Relaxed crystal structures

SrThN2 (R-3m), relaxed in r2SCAN+rVV10:
{"group": "R-3m", "cell": {"a": 3.716, "c": 18.188}, "sites": [["Sr", "3a", 0, 0, 0], ["Th", "3b", 0, 0, 0.5], ["N", "6c", 0, 0, 0.237]]}

SrCaNCl (R-3m), relaxed in r2SCAN+rVV10:
{"group": "R-3m", "cell": {"a": 3.747, "c": 40.676}, "sites": [["Sr", "6c", 0, 0, 0.3874], ["Ca", "6c", 0, 0, 0.1172], ["N", "6c", 0, 0, 0.2456], ["Cl", "3a", 0, 0, 0], ["Cl", "3b", 0, 0, 0.5]]}

Sr2(BN2)(N3) (R-3m), relaxed in r2SCAN+rVV10:
{"group": "R-3m", "cell": {"a": 4.009, "c": 30.847}, "sites": [["Sr", "6c", 0, 0, 0.2615], ["B", "3a", 0, 0, 0], ["N", "6c", 0, 0, 0.0434], ["N", "6c", 0, 0, 0.4619], ["N", "3b", 0, 0, 0.5]]}

Sr2YN2Cl (R-3m), relaxed in r2SCAN:
{"group": "R-3m", "cell": {"a": 3.65, "c": 30.362}, "sites": [["Sr", "6c", 0, 0, 0.2417], ["Y", "3a", 0, 0, 0], ["N", "6c", 0, 0, 0.3787], ["Cl", "3b", 0, 0, 0.5]]}

SrGa2N2 (R-3m), relaxed in r2SCAN:
{"group": "R-3m", "cell": {"a": 3.282, "c": 23.112}, "sites": [["Sr", "3a", 0, 0, 0], ["Ga", "6c", 0, 0, 0.4471], ["N", "6c", 0, 0, 0.257]]}
